Relaxed surfaces of Ti7O13 (P-1)

Miller indices refer to the conventional cell with roughly a = 5.5 Å, b = 7.1 Å, c = 11.3 Å, alpha = 83.7°, beta = 89.5°, gamma = 71.5°. A slab's termination, or an adsorbate's site, needn't be the most stable one. Unless it was free, the lattice is the bulk crystal's, which may come from another functional.

A (103) slab with H added as an adsorbate (1 H, 78 O and 42 Ti atoms, net moment 7 μB), relaxed in r2SCAN+U with the first 38 atoms held:
121
Lattice="7.1472 0 0 3.0852 19.7128 0 0 0 23.8042" pbc="T T F"
O 3.062 2.652 6.142
O 4.273 5.435 6.24
O 5.696 18.05 6.417
O 5.472 8.118 6.482
O 6.553 10.868 6.623
O 7.613 13.624 6.809
O 8.388 16.41 6.839
O 9.757 19.122 6.866
O 4.299 0.468 7.011
Ti 7.6 18.152 7.009
O 0.678 2.029 7.204
O 5.568 3.076 7.219
Ti 3.696 4.015 7.201
Ti 6.058 1.169 7.39
Ti 2.59 1.425 7.386
O 1.848 4.737 7.381
O 6.697 5.743 7.42
Ti 4.923 6.648 7.433
Ti 4.233 18.279 7.423
O 7.927 8.597 7.53
O 3.118 7.544 7.648
Ti 6.111 9.357 7.616
O 1.964 11.237 7.638
Ti 7.272 3.932 7.655
Ti 7.355 12.012 7.733
Ti 1.312 6.655 7.846
Ti 8.338 14.911 7.818
O 4.231 10.223 7.923
O 2.95 13.896 7.946
Ti 2.48 9.266 8.054
Ti 4.682 14.888 8.11
Ti 3.67 11.993 8.231
O 5.375 12.951 8.248
O 3.972 16.65 8.249
O 4.941 19.558 8.483
O 3.12 2.535 8.668
O 6.596 15.465 8.722
O 4.315 5.182 8.793
O 7.817 18.106 9.024
O 5.638 7.929 9.069
O 5.981 1.042 9.194
O 6.797 10.638 9.151
O 7.873 13.26 9.408
O 7.292 3.844 9.477
O 1.221 6.512 9.705
O 8.984 15.697 9.767
O 2.336 9.245 9.864
O 3.304 12.017 9.98
Ti 6.183 13.849 10.102
O 4.358 14.711 10.086
Ti 7.186 16.67 10.145
Ti 2.457 13.863 10.323
O 3.138 18.582 10.291
Ti 3.636 16.645 10.426
O 5.508 17.454 10.39
Ti 8.467 19.31 10.36
O 3.622 0.376 10.532
O 1.24 1.461 10.61
Ti 4.304 4.984 10.623
Ti 4.907 19.369 10.602
Ti 3.068 2.328 10.654
Ti 6.636 2.315 10.675
O 4.893 3.194 10.761
O 2.514 4.302 10.825
Ti 7.918 5.057 10.899
O 3.775 6.931 10.929
Ti 5.572 7.709 10.877
O 6.078 5.869 11.004
Ti 6.69 10.457 10.961
Ti 2.023 7.676 11.132
O 4.823 9.577 11.258
Ti 2.98 10.521 11.271
O 5.856 12.304 11.373
O 6.846 15.161 11.482
O 7.307 8.59 11.56
O 7.983 17.8 11.573
O 5.971 0.798 11.886
O 8.406 11.052 11.969
O 7.262 3.627 12.146
O 2.378 13.73 12.203
O 1.422 6.207 12.418
O 3.598 16.405 12.355
O 4.868 19.155 12.535
O 2.975 2.101 12.673
O 2.613 8.934 12.691
O 4.285 4.798 12.931
O 5.221 7.635 13.103
O 3.765 11.464 13.1
Ti 5.489 12.349 13.115
Ti 4.483 9.461 13.238
Ti 6.71 15.089 13.291
O 6.173 10.433 13.432
O 4.943 14.145 13.426
Ti 7.868 17.691 13.424
Ti 8.013 9.419 13.51
Ti 8.961 12.315 13.626
Ti 3.055 14.931 13.588
Ti 5.97 0.7 13.675
O 7.207 13.122 13.702
O 6.068 16.814 13.703
Ti 4.292 17.78 13.743
O 8.418 15.775 13.821
Ti 3.504 3.208 13.938
Ti 7.172 3.446 13.922
O 9.624 18.576 13.907
O 7.326 19.593 13.945
Ti 4.916 6.097 13.971
Ti 2.415 0.624 14.124
O 0.526 1.568 14.11
O 5.414 2.606 14.15
Ti 1.49 6.162 14.225
O 1.774 4.186 14.334
O 6.629 5.303 14.497
O 7.932 7.893 14.494
O 8.665 10.725 14.56
O 2.61 13.512 14.708
O 3.274 6.395 14.815
O 3.725 16.228 14.95
O 4.884 18.913 15.057
O 3.03 1.989 15.196
H 3.2 16.401 15.735

A (103) slab with H added as an adsorbate (1 H, 78 O and 42 Ti atoms, net moment 5 μB), relaxed in r2SCAN+U with the first 38 atoms held:
121
Lattice="7.1472 0 0 3.0852 19.7128 0 0 0 23.8042" pbc="T T F"
O 3.062 2.652 6.142
O 4.273 5.435 6.24
O 5.696 18.05 6.417
O 5.472 8.118 6.482
O 6.553 10.868 6.623
O 7.613 13.624 6.809
O 8.388 16.41 6.839
O 9.757 19.122 6.866
O 4.299 0.468 7.011
Ti 7.6 18.152 7.009
O 0.678 2.029 7.204
O 5.568 3.076 7.219
Ti 3.696 4.015 7.201
Ti 6.058 1.169 7.39
Ti 2.59 1.425 7.386
O 1.848 4.737 7.381
O 6.697 5.743 7.42
Ti 4.923 6.648 7.433
Ti 4.233 18.279 7.423
O 7.927 8.597 7.53
O 3.118 7.544 7.648
Ti 6.111 9.357 7.616
O 1.964 11.237 7.638
Ti 7.272 3.932 7.655
Ti 7.355 12.012 7.733
Ti 1.312 6.655 7.846
Ti 8.338 14.911 7.818
O 4.231 10.223 7.923
O 2.95 13.896 7.946
Ti 2.48 9.266 8.054
Ti 4.682 14.888 8.11
Ti 3.67 11.993 8.231
O 5.375 12.951 8.248
O 3.972 16.65 8.249
O 4.941 19.558 8.483
O 3.12 2.535 8.668
O 6.596 15.465 8.722
O 4.315 5.182 8.793
O 7.712 18.048 8.972
O 5.639 7.938 9.071
O 6.002 1.07 9.182
O 6.797 10.654 9.153
O 7.9 13.286 9.413
O 7.282 3.85 9.474
O 1.21 6.508 9.706
O 9.039 15.751 9.806
O 2.329 9.26 9.863
O 3.312 12.042 9.986
Ti 6.204 13.844 10.088
O 4.348 14.754 10.095
Ti 7.162 16.731 10.145
Ti 2.481 13.892 10.334
O 3.131 18.454 10.31
O 5.42 17.398 10.425
Ti 8.449 19.292 10.396
Ti 3.606 16.628 10.45
O 3.571 0.354 10.56
O 1.212 1.457 10.611
Ti 3.049 2.326 10.649
Ti 4.287 4.996 10.621
Ti 4.903 19.408 10.586
Ti 6.601 2.329 10.663
O 4.87 3.209 10.758
O 2.502 4.302 10.815
Ti 7.896 5.04 10.898
O 3.768 6.939 10.924
Ti 5.562 7.712 10.878
O 6.065 5.872 11.005
Ti 6.676 10.465 10.964
Ti 2.011 7.684 11.125
O 4.809 9.582 11.253
Ti 2.974 10.532 11.269
O 5.841 12.311 11.369
O 6.837 15.13 11.475
O 7.299 8.599 11.565
O 7.933 17.729 11.624
O 5.977 0.845 11.916
O 8.396 11.069 11.965
O 7.246 3.628 12.155
O 2.345 13.732 12.196
O 3.554 16.41 12.296
O 1.416 6.208 12.415
O 4.829 19.168 12.529
O 2.956 2.106 12.671
O 2.6 8.944 12.691
O 4.27 4.804 12.93
O 5.213 7.64 13.099
O 3.746 11.467 13.097
Ti 5.462 12.357 13.108
Ti 4.468 9.464 13.237
Ti 6.692 15.093 13.276
O 6.157 10.433 13.42
O 4.908 14.148 13.414
Ti 7.993 9.404 13.502
Ti 7.833 17.67 13.451
Ti 8.915 12.297 13.613
Ti 3.026 14.905 13.614
Ti 5.954 0.704 13.68
O 7.182 13.113 13.706
O 6.03 16.824 13.7
Ti 4.273 17.808 13.747
O 8.405 15.779 13.841
Ti 3.494 3.216 13.934
Ti 7.156 3.446 13.93
O 9.593 18.561 13.907
O 7.297 19.585 13.938
Ti 4.908 6.103 13.969
Ti 2.404 0.638 14.116
O 0.51 1.575 14.128
O 5.395 2.617 14.159
Ti 1.484 6.157 14.217
O 1.766 4.192 14.337
O 6.617 5.309 14.497
O 7.917 7.893 14.493
O 8.639 10.724 14.555
O 2.584 13.507 14.703
O 3.266 6.403 14.812
O 3.711 16.226 14.928
O 4.857 18.921 15.054
O 3.017 1.994 15.191
H 3.163 16.413 15.696

A (103) slab with H added as an adsorbate (1 H, 78 O and 42 Ti atoms, net moment 5 μB), relaxed in r2SCAN+U with the first 38 atoms held:
121
Lattice="7.1472 0 0 3.0852 19.7128 0 0 0 23.8042" pbc="T T F"
O 3.062 2.652 6.142
O 4.273 5.435 6.24
O 5.696 18.05 6.417
O 5.472 8.118 6.482
O 6.553 10.868 6.623
O 7.613 13.624 6.809
O 8.388 16.41 6.839
O 9.757 19.122 6.866
O 4.299 0.468 7.011
Ti 7.6 18.152 7.009
O 0.678 2.029 7.204
O 5.568 3.076 7.219
Ti 3.696 4.015 7.201
Ti 6.058 1.169 7.39
Ti 2.59 1.425 7.386
O 1.848 4.737 7.381
O 6.697 5.743 7.42
Ti 4.923 6.648 7.433
Ti 4.233 18.279 7.423
O 7.927 8.597 7.53
O 3.118 7.544 7.648
Ti 6.111 9.357 7.616
O 1.964 11.237 7.638
Ti 7.272 3.932 7.655
Ti 7.355 12.012 7.733
Ti 1.312 6.655 7.846
Ti 8.338 14.911 7.818
O 4.231 10.223 7.923
O 2.95 13.896 7.946
Ti 2.48 9.266 8.054
Ti 4.682 14.888 8.11
Ti 3.67 11.993 8.231
O 5.375 12.951 8.248
O 3.972 16.65 8.249
O 4.941 19.558 8.483
O 3.12 2.535 8.668
O 6.596 15.465 8.722
O 4.315 5.182 8.793
O 7.774 18.1 9.032
O 5.635 7.939 9.07
O 6.8 10.664 9.15
O 5.981 1.005 9.193
O 7.903 13.308 9.418
O 7.268 3.827 9.463
O 1.199 6.517 9.702
O 9.029 15.754 9.808
O 2.333 9.251 9.859
O 3.307 12.051 9.981
Ti 6.205 13.839 10.093
O 4.353 14.758 10.094
Ti 7.126 16.691 10.154
O 3.127 18.477 10.313
Ti 2.489 13.896 10.365
Ti 3.579 16.618 10.45
O 5.429 17.396 10.402
Ti 8.437 19.323 10.382
O 3.6 0.354 10.543
O 1.206 1.448 10.603
Ti 3.041 2.33 10.636
Ti 4.287 4.997 10.614
Ti 4.886 19.401 10.616
Ti 6.592 2.329 10.651
O 4.863 3.185 10.742
O 2.503 4.283 10.785
O 3.761 6.924 10.931
Ti 5.554 7.711 10.882
Ti 7.931 5.111 10.951
O 6.043 5.863 11.009
Ti 6.679 10.461 10.965
Ti 1.996 7.669 11.142
O 4.808 9.581 11.246
Ti 2.969 10.525 11.262
O 5.839 12.315 11.353
O 6.84 15.161 11.46
O 7.295 8.601 11.56
O 7.936 17.8 11.571
O 5.974 0.783 11.877
O 8.399 11.073 11.942
O 7.259 3.611 12.124
O 2.35 13.731 12.184
O 3.538 16.443 12.283
O 1.355 6.174 12.378
O 4.852 19.17 12.514
O 2.982 2.121 12.659
O 2.605 8.94 12.692
O 4.224 4.764 12.888
O 5.225 7.659 13.096
O 3.749 11.47 13.084
Ti 5.46 12.354 13.099
Ti 4.476 9.465 13.231
Ti 6.684 15.082 13.277
O 6.16 10.448 13.404
O 4.919 14.147 13.404
Ti 7.839 17.692 13.439
Ti 7.999 9.399 13.509
Ti 8.926 12.306 13.596
Ti 5.967 0.703 13.677
O 7.18 13.131 13.685
Ti 3.036 14.941 13.715
O 6.043 16.807 13.683
Ti 3.543 3.27 13.848
O 8.372 15.768 13.797
Ti 7.19 3.468 13.903
Ti 4.968 6.084 13.941
Ti 4.192 17.628 13.859
O 9.596 18.591 13.906
O 7.299 19.624 13.929
Ti 2.352 0.5 14.015
O 0.535 1.551 14.136
O 5.395 2.589 14.134
Ti 1.59 6.188 14.333
O 1.822 4.107 14.372
O 6.586 5.206 14.48
O 7.937 7.924 14.52
O 8.642 10.738 14.539
O 2.583 13.483 14.716
O 3.492 6.292 14.934
O 3.678 16.22 14.853
O 4.878 18.905 15.053
O 3.045 1.953 15.296
H 2.338 2.275 15.864

A (103) slab (78 O and 42 Ti atoms, net moment 6 μB), relaxed in r2SCAN+U with the first 38 atoms held:
120
Lattice="7.1472 0 0 3.0852 19.7128 0 0 0 23.8042" pbc="T T F"
O 3.062 2.652 6.142
O 4.273 5.435 6.24
O 5.696 18.05 6.417
O 5.472 8.118 6.482
O 6.553 10.868 6.623
O 7.613 13.624 6.809
O 8.388 16.41 6.839
O 9.757 19.122 6.866
O 4.299 0.468 7.011
Ti 7.6 18.152 7.009
O 0.678 2.029 7.204
O 5.568 3.076 7.219
Ti 3.696 4.015 7.201
Ti 6.058 1.169 7.39
Ti 2.59 1.425 7.386
O 1.848 4.737 7.381
O 6.697 5.743 7.42
Ti 4.923 6.648 7.433
Ti 4.233 18.279 7.423
O 7.927 8.597 7.53
O 3.118 7.544 7.648
Ti 6.111 9.357 7.616
O 1.964 11.237 7.638
Ti 7.272 3.932 7.655
Ti 7.355 12.012 7.733
Ti 1.312 6.655 7.846
Ti 8.338 14.911 7.818
O 4.231 10.223 7.923
O 2.95 13.896 7.946
Ti 2.48 9.266 8.054
Ti 4.682 14.888 8.11
Ti 3.67 11.993 8.231
O 5.375 12.951 8.248
O 3.972 16.65 8.249
O 4.941 19.558 8.483
O 3.12 2.535 8.668
O 6.596 15.465 8.722
O 4.315 5.182 8.793
O 7.773 18.098 9.031
O 5.635 7.936 9.062
O 5.977 1.006 9.196
O 6.8 10.656 9.15
O 7.898 13.299 9.416
O 7.283 3.841 9.473
O 1.212 6.519 9.701
O 9.027 15.751 9.806
O 2.334 9.244 9.862
O 3.311 12.041 9.982
Ti 6.204 13.839 10.097
O 4.354 14.755 10.093
Ti 7.122 16.684 10.157
O 3.124 18.475 10.32
Ti 2.485 13.889 10.367
Ti 3.575 16.619 10.449
O 5.427 17.393 10.405
Ti 8.419 19.317 10.375
O 3.597 0.355 10.542
O 1.207 1.452 10.6
Ti 4.294 4.994 10.622
Ti 3.044 2.328 10.651
Ti 6.602 2.32 10.666
O 4.87 3.194 10.743
Ti 4.876 19.39 10.668
O 2.503 4.303 10.805
Ti 7.911 5.067 10.9
O 3.762 6.93 10.919
Ti 5.568 7.716 10.873
O 6.066 5.869 10.993
Ti 6.677 10.452 10.964
Ti 2.013 7.675 11.128
O 4.811 9.577 11.247
Ti 2.971 10.529 11.268
O 5.851 12.308 11.358
O 7.295 8.581 11.54
O 6.846 15.159 11.461
O 7.934 17.799 11.566
O 5.957 0.784 11.867
O 8.393 11.034 11.956
O 7.244 3.629 12.13
O 2.341 13.702 12.186
O 3.53 16.42 12.267
O 1.412 6.209 12.409
O 4.851 19.163 12.522
O 2.955 2.105 12.648
O 2.607 8.93 12.677
O 4.269 4.802 12.912
O 5.208 7.634 13.09
O 3.762 11.459 13.088
Ti 5.469 12.363 13.103
Ti 4.477 9.461 13.23
Ti 6.693 15.092 13.282
O 6.169 10.429 13.406
O 4.926 14.145 13.394
Ti 7.845 17.689 13.437
Ti 8.01 9.438 13.507
Ti 8.949 12.347 13.608
Ti 5.953 0.699 13.669
O 7.186 13.124 13.699
Ti 3.062 14.994 13.713
O 6.054 16.815 13.684
O 8.382 15.771 13.8
Ti 3.48 3.202 13.929
Ti 7.153 3.449 13.909
Ti 4.232 17.706 13.873
O 9.599 18.596 13.889
O 7.306 19.598 13.926
Ti 4.9 6.095 13.959
Ti 2.389 0.605 14.097
O 0.505 1.572 14.091
O 5.394 2.613 14.134
Ti 1.474 6.169 14.224
O 1.755 4.186 14.32
O 6.611 5.305 14.484
O 7.925 7.895 14.483
O 8.662 10.731 14.545
O 2.599 13.499 14.716
O 3.258 6.393 14.806
O 3.696 16.241 14.84
O 4.872 18.925 15.072
O 3.007 1.984 15.17
